Relaxed surfaces of TiSnO4 (Cmmm)

Miller indices refer to the conventional cell with roughly a = 6.7 Å, b = 6.7 Å, c = 3.1 Å. A slab's termination, or an adsorbate's site, needn't be the most stable one. Unless it was free, the lattice is the bulk crystal's, which may come from another functional.

A (111) slab (20 O, 5 Sn and 5 Ti atoms), relaxed in r2SCAN with the first 10 atoms held:
30
Lattice="4.6887 0 0 0.0175 5.6051 0 0 0 26.5848" pbc="T T F"
O 0.88 1.575 11.527
O 1.404 4.441 11.486
O 3.808 0.108 12.488
O 3.302 2.847 12.53
Ti 4.689 1.683 13.292
Sn 2.353 4.486 13.292
O 1.387 0.519 14.055
O 0.88 3.258 14.096
O 3.808 1.791 15.058
O 3.302 4.53 15.099
O 3.37 5.087 7.367
O 3.794 2.386 7.46
Sn 2.483 1.036 8.206
Ti 4.451 3.86 8.227
O 1.433 2.723 8.832
O 0.922 5.526 8.965
O 3.31 1.153 10.037
O 3.802 4.022 9.95
Ti 0.067 0.047 10.715
Sn 2.314 2.804 10.702
Sn 2.374 0.562 15.883
Ti 4.622 3.319 15.87
O 1.379 2.213 16.548
O 0.904 4.949 16.635
O 3.784 3.445 17.619
O 3.256 0.642 17.752
Sn 2.206 2.33 18.378
Ti 0.255 5.111 18.358
O 0.894 0.98 19.125
O 1.336 3.884 19.217

A (311) slab (24 O, 6 Sn and 6 Ti atoms), relaxed in r2SCAN with the first 14 atoms held:
36
Lattice="5.6051 0 0 2.2538 6.9632 0 0 0 24.4327" pbc="T T F"
O 5.5 1.897 10.163
O 4.027 0.002 10.81
O 3.414 6.588 11.162
Ti 3.922 1.899 11.351
Sn 5.049 5.381 11.351
O 6.684 4.174 11.541
O 3.817 3.797 11.893
O 2.344 1.902 12.54
O 5.082 1.524 12.892
Sn 1.112 0.317 13.081
Ti 2.239 3.799 13.081
O 5.001 6.074 13.271
O 2.134 5.696 13.623
O 6.266 3.801 14.27
O 3.762 3.433 7.246
O 1.167 2.659 7.765
Sn 2.851 1.641 7.889
O 3.91 6.849 8.042
O 4.431 0.471 8.071
Ti 3.84 4.967 8.143
O 2.303 5.089 9.119
O 5.126 4.665 9.429
Ti 5.453 0.101 9.515
Sn 1.143 3.417 9.609
O 2.818 2.267 9.838
O 3.343 3.431 14.595
Sn 5.018 2.282 14.824
Ti 6.314 5.598 14.918
O 1.036 1.034 15.004
O 3.859 0.61 15.314
Ti 2.321 0.732 16.29
O 1.73 5.227 16.362
O 4.505 5.813 16.39
Sn 3.31 4.057 16.544
O 4.995 3.04 16.668
O 2.399 2.266 17.187

A (421) slab (32 O, 8 Sn and 8 Ti atoms), relaxed in r2SCAN with the first 18 atoms held:
48
Lattice="5.6051 0 0 0.5708 9.03 0 0 0 25.2902" pbc="T T F"
Sn 5.049 5.613 10.853
O 1.079 4.465 11.27
O 4.027 0.23 11.352
Ti 3.922 2.196 11.52
O 3.817 4.161 11.688
O 1.731 8.957 11.77
Sn 3.366 7.809 12.187
O 5.001 6.661 12.604
O 2.344 2.426 12.686
Ti 2.239 4.391 12.854
O 2.134 6.357 13.022
O 5.082 2.122 13.104
Sn 1.112 0.974 13.521
O 3.318 8.856 13.938
O 0.661 4.622 14.02
Ti 0.556 6.587 14.188
O 3.399 4.318 14.438
O 6.056 8.553 14.356
O 3.68 2.977 7.153
O 3.403 6.462 7.472
O 1.134 2.257 7.841
Ti 3.682 4.619 7.826
Sn 2.859 1.36 8.179
O 4.395 0.198 8.562
O 2.181 4.865 8.814
Ti 2.355 6.95 8.905
O 2.161 8.781 8.869
O 5.037 4.562 9.09
Sn 1.059 3.314 9.535
O 0.622 7.06 9.887
Ti 5.453 0.001 10.034
O 2.805 2.315 9.965
O 5.474 1.952 10.398
O 3.451 6.791 10.39
Sn 5.047 3.258 14.859
O 1.053 2.022 15.268
O 4.573 6.812 15.388
O 3.91 1.685 15.618
Ti 4.589 8.65 15.583
O 1.751 6.433 15.697
Sn 3.33 5.212 16.412
Ti 2.38 1.975 16.524
O 5.04 4.256 16.584
O 2.428 0.08 16.892
O 2.381 3.555 17.236
O 5.662 8.617 17.168
Sn 1.705 7.645 17.284
O 2.933 6.364 18.056

A (221) slab (24 O, 6 Sn and 6 Ti atoms), relaxed in r2SCAN with the first 14 atoms held:
36
Lattice="4.6887 0 0 0.0175 7.7277 0 0 0 25.3585" pbc="T T F"
O 0.88 4.194 10.554
O 3.302 5.727 11.077
Sn 2.353 7.526 11.252
O 1.387 1.597 11.426
O 3.808 3.13 11.949
Ti 4.689 4.883 12.183
O 0.88 6.636 12.418
O 3.285 0.441 12.941
Sn 2.336 2.24 13.115
O 1.387 4.038 13.29
O 3.808 5.571 13.813
Ti 4.689 7.324 14.047
O 0.863 1.35 14.281
O 3.285 2.883 14.804
O 3.498 0.991 7.199
O 1.706 4.274 7.503
Sn 2.449 2.493 7.765
O 3.823 6.172 8.296
Ti 4.487 0.026 8.575
O 0.914 1.752 8.764
Sn 2.368 5.133 9.244
O 3.391 3.343 9.302
O 1.401 6.909 9.512
O 3.732 0.738 10.087
Ti 0.074 2.529 10.366
Sn 2.392 4.677 14.912
O 1.341 6.427 15.135
O 3.743 0.262 15.786
O 0.933 3.799 16.021
Ti 4.665 1.964 16.124
O 3.325 5.444 16.611
Sn 2.156 7.167 16.805
O 1.29 1.149 17.121
Ti 0.052 4.57 17.387
O 4.032 2.894 17.627
O 1.102 5.933 18.04

A (331) slab (32 O, 8 Sn and 8 Ti atoms), relaxed in r2SCAN with the first 18 atoms held:
48
Lattice="4.6887 0 0 0.0175 10.3385 0 0 0 26.0812" pbc="T T F"
O 1.387 2.106 11.462
O 0.88 7.241 11.529
Sn 2.336 0.305 11.614
Ti 4.689 5.475 11.614
O 3.808 3.708 11.699
O 3.302 8.843 11.767
O 1.387 4.843 12.855
O 0.88 9.979 12.922
Sn 2.336 3.043 13.007
Ti 4.689 8.212 13.007
O 3.808 6.446 13.092
O 3.285 1.242 13.159
O 1.387 7.581 14.248
O 0.863 2.377 14.315
Ti 4.671 0.611 14.4
Sn 2.336 5.78 14.4
O 3.808 9.183 14.485
O 3.285 3.98 14.552
O 0.473 9.338 7.303
O 3.535 6.196 7.454
Ti 4.587 7.654 7.829
O 0.819 1.709 8.7
O 1.325 6.921 8.739
Ti 0.163 0.054 8.855
O 3.417 3.429 8.858
Sn 2.49 5.131 8.862
O 3.692 8.614 9.064
Ti 4.639 2.719 10.038
O 0.927 4.54 10.052
O 1.385 9.674 10.067
O 3.733 0.945 10.215
Sn 2.316 7.865 10.311
O 3.339 6.131 10.379
Ti 4.583 3.271 15.746
O 0.938 5.023 15.73
O 1.297 10.329 15.713
O 3.702 1.59 15.841
Sn 2.338 8.523 15.886
O 3.293 6.682 15.982
O 1.168 2.559 17.025
O 0.91 7.59 17.021
Ti 0.151 6.045 17.068
Sn 2.38 0.915 17.236
O 3.704 4.252 17.199
O 3.117 9.468 17.477
Sn 2.158 3.729 18.313
O 1.105 5.297 18.617
O 2.839 1.985 18.915
